Relaxed structures from a DFT study of the Σ5 (210)[001] symmetric tilt grain boundary in diamond-cubic C

They can include metastable forms and reference structures, such as a clean host or a free molecule. Learned potentials proposed many of the starting structures, and made any amorphous part.

One form of the boundary (C52), relaxed in r2SCAN:
{"group": "C222_1", "cell": {"a": 3.56, "b": 7.96, "c": 20.828}, "sites": [["C", "4a", 0.1766, 0.5, 0], ["C", "4b", 0, 0.0836, 0.75], ["C", "8c", 0.0668, 0.3525, 0.3313], ["C", "8c", 0.072, 0.4504, 0.443], ["C", "8c", 0.0727, 0.1501, 0.4809], ["C", "8c", 0.0729, 0.2508, 0.596], ["C", "8c", 0.0751, 0.0499, 0.3652], ["C", "8c", 0.0955, 0.3528, 0.7142], ["C", "8c", 0.1631, 0.3, 0.2251], ["C", "8c", 0.1762, 0.3008, 0.8456], ["C", "8c", 0.1769, 0.1001, 0.0768], ["C", "8c", 0.1784, 0.4006, 0.1134], ["C", "8c", 0.1784, 0.2004, 0.9616], ["C", "8c", 0.1808, 0.0018, 0.8082]]}

The cleaved cell (C52), relaxed in r2SCAN:
52
Lattice="3.56 0 0 1.78 3.9802 0 0 0 33.8279" pbc="T T F"
C 2.69 2.507 6.955
C 2.191 1.272 7.207
C 4.783 3.919 7.543
C 3.835 2.813 7.872
C 1.121 1.557 8.277
C 0.273 0.374 8.722
C 2.939 3.178 9.135
C 2.043 1.983 9.512
C 2.934 0.788 9.914
C 3.831 3.571 10.314
C 1.156 2.378 10.711
C 3.826 1.186 11.112
C 2.938 3.969 11.504
C 2.048 2.777 11.909
C 2.934 1.587 12.309
C 2.045 0.385 12.692
C 4.719 3.175 13.109
C 3.828 1.987 13.508
C 1.154 0.782 13.869
C 2.056 3.575 14.317
C 2.942 2.386 14.726
C 2.027 1.165 15.022
C 2.925 0.005 15.503
C 3.909 2.8 15.97
C 1.208 1.583 16.196
C 3.569 0.657 16.715
C 2.37 1.583 17.234
C 3.229 2.8 17.46
C 0.653 0.005 17.927
C 1.551 1.165 18.408
C 4.196 2.386 18.705
C 5.082 3.575 19.113
C 2.424 0.783 19.562
C 3.31 1.988 19.922
C 2.419 3.175 20.321
C 1.532 0.385 20.739
C 4.204 1.587 21.122
C 1.531 2.778 21.521
C 4.201 3.969 21.927
C 3.309 1.187 22.317
C 2.42 2.38 22.718
C 3.311 3.571 23.121
C 0.646 0.786 23.511
C 1.529 1.982 23.914
C 4.197 3.177 24.318
C 3.313 0.393 24.692
C 2.427 1.569 25.107
C 3.275 2.751 25.552
C 0.649 0.027 25.955
C 1.598 1.133 26.285
C 4.346 2.466 26.621
C 4.845 3.702 26.873

The cleaved cell (C52), relaxed in r2SCAN:
52
Lattice="3.56 0 0 1.78 3.9802 0 0 0 33.8279" pbc="T T F"
C 2.279 3.702 6.955
C 2.778 2.467 7.206
C 1.966 1.134 7.542
C 2.914 0.027 7.872
C 3.848 2.751 8.276
C 1.137 1.569 8.721
C 0.25 0.393 9.136
C 2.927 3.177 9.51
C 2.035 1.982 9.914
C 2.918 0.786 10.317
C 3.813 3.571 10.707
C 1.143 2.38 11.11
C 3.814 1.187 11.511
C 2.923 3.969 11.9
C 2.032 2.778 12.307
C 2.92 1.587 12.706
C 2.031 0.385 13.089
C 4.705 3.175 13.507
C 3.814 1.988 13.906
C 1.139 0.783 14.266
C 2.042 3.575 14.715
C 2.927 2.386 15.123
C 2.012 1.165 15.42
C 2.911 0.005 15.901
C 3.895 2.8 16.368
C 1.194 1.583 16.594
C 3.554 0.657 17.113
C 2.355 1.583 17.632
C 3.214 2.8 17.858
C 0.638 0.005 18.325
C 1.537 1.165 18.806
C 4.182 2.386 19.103
C 5.067 3.575 19.511
C 2.41 0.782 19.959
C 3.295 1.987 20.32
C 2.404 3.175 20.719
C 1.518 0.385 21.136
C 4.189 1.587 21.519
C 1.515 2.777 21.919
C 4.186 3.969 22.324
C 3.297 1.186 22.716
C 2.408 2.378 23.117
C 3.293 3.57 23.514
C 0.629 0.788 23.914
C 1.52 1.983 24.316
C 4.184 3.178 24.693
C 3.291 0.374 25.107
C 2.443 1.556 25.551
C 3.289 2.813 25.956
C 2.341 3.919 26.285
C 1.372 1.272 26.621
C 4.433 2.507 26.873
